KIn3As2Se2 (P-4m2)

KIn3As2Se2 was modelled from AgIn3As2S2 (P-4m2; itself a constructed crystal) by replacing Ag by Cu, then replacing S by Se, then replacing Cu by K.

PBEsol: plane-wave DFT (VASP), gave the structure
HSE06: hybrid DFT (VASP), at the PBEsol geometry
PET-MAD-S 1.6: machine-learned potential, relaxed for itself

Computing times, on virtual CPUs of a shared Intel Xeon server
Method | k-points | One run
PBEsol (VASP) | 6×6×2 | 2.1 min on 1 CPU
r2SCAN (VASP) | 6×6×2 | 2.4 min on 4 CPUs
PBE0 (VASP) | 3×3×1 | 1.9 min on 2 CPUs
HSE06 (VASP) | 3×3×1 | 2 min on 2 CPUs
PET-MAD-S 1.6 | n/a | under 1 s on 1 CPU
One run is the wall time to compute the 8-atom cell from scratch, at fixed geometry with those k-points, plus any analysis of its bands, orbitals and charges, which differs between methods.

An atom moved by 0.9 Å as the cell relaxed, so its bonds may not be those that it was built with. A machine-learned potential finds that this structure, once disturbed, distorts and gains at least 20 meV per atom.

The crystal is tetragonal (P-4m2). Its primitive cell in JSON:
{"lattice_angstrom": [[4.2813, 0.0, 0.0], [0.0, 4.2813, 0.0], [0.0, 0.0, 13.7856]], "species": ["Se", "Se", "As", "As", "K", "In", "In", "In"], "fractional": [[0.0, 0.5, 0.8311], [0.5, 0.0, 0.1689], [0.0, 0.5, 0.3894], [0.5, 0.0, 0.6106], [0.0, 0.0, 0.0], [0.0, 0.0, 0.5], [0.5, 0.5, 0.2791], [0.5, 0.5, 0.7209]]}

Property | PBEsol | HSE06 | PET-MAD-S 1.6
Band gap (eV) | 0.22 | 1.09 | n/a
Formation energy (eV/atom) | −0.477 | n/a | −0.687
Volume per atom (Å³) | 31.59 | n/a | 31.84
Highest TO phonon at Γ (cm⁻¹) | 225 | n/a | 231

The PBEsol gap is so narrow that the bands may be crossed or inverted. PBE0 typically makes a semiconductor's gap 0.5 eV too wide. The hybrid PBE0 in the program VASP disagrees on the band gap, giving 1.74 eV.

At 0 K, PBEsol finds it unstable against strain.